Relaxed surfaces of ZrBTaSiO8 (I-4m2)

Miller indices refer to the conventional cell with roughly a = 6.4 Å, c = 5.8 Å. A slab's termination, or an adsorbate's site, needn't be the most stable one. Unless it was free, the lattice is the bulk crystal's, which may come from another functional.

A (100) slab (4 B, 32 O, 4 Si, 4 Ta and 4 Zr atoms), relaxed in r2SCAN:
48
Lattice="5.7592 0 0 0 6.4147 0 0 0 26.9509" pbc="T T F"
O 5.715 0 7.305
O 0.815 3.207 7.655
O 2.45 1.134 8.214
B 5.368 3.207 8.232
O 2.45 5.28 8.214
Si 1.261 0 8.254
O 4.569 2.07 8.509
O 4.569 4.345 8.509
Ta 4.23 0 8.668
Zr 2.584 3.207 8.749
O 0.407 0 9.647
O 1.136 3.207 10.131
O 3.878 0 10.551
O 3.415 3.207 10.72
Zr 0.179 0 11.772
B 2.978 0 11.89
O 2.06 1.149 11.866
Si 4.482 3.207 11.91
O 2.06 5.266 11.866
O 5.56 2.025 11.975
Ta 1.624 3.207 11.964
O 5.56 4.389 11.975
O 4.002 0 12.913
O 3.379 3.207 13.086
O 0.5 0 13.865
O 1.122 3.207 14.037
Si 1.602 0 15.041
Ta 4.503 0 14.987
O 2.681 1.182 14.976
O 2.681 5.233 14.976
O 4.939 2.059 15.085
B 0.099 3.207 15.061
O 4.939 4.356 15.085
Zr 3.059 3.207 15.179
O 0.535 0 16.231
O 0.999 3.207 16.4
O 4.015 0 16.82
O 3.287 3.207 17.304
Zr 5.464 0 18.202
Ta 1.351 3.207 18.283
O 1.689 1.138 18.442
O 1.689 5.277 18.442
B 2.488 0 18.719
O 5.329 2.073 18.737
Si 4.141 3.207 18.697
O 5.329 4.342 18.737
O 3.695 0 19.296
O 2.836 3.207 19.646
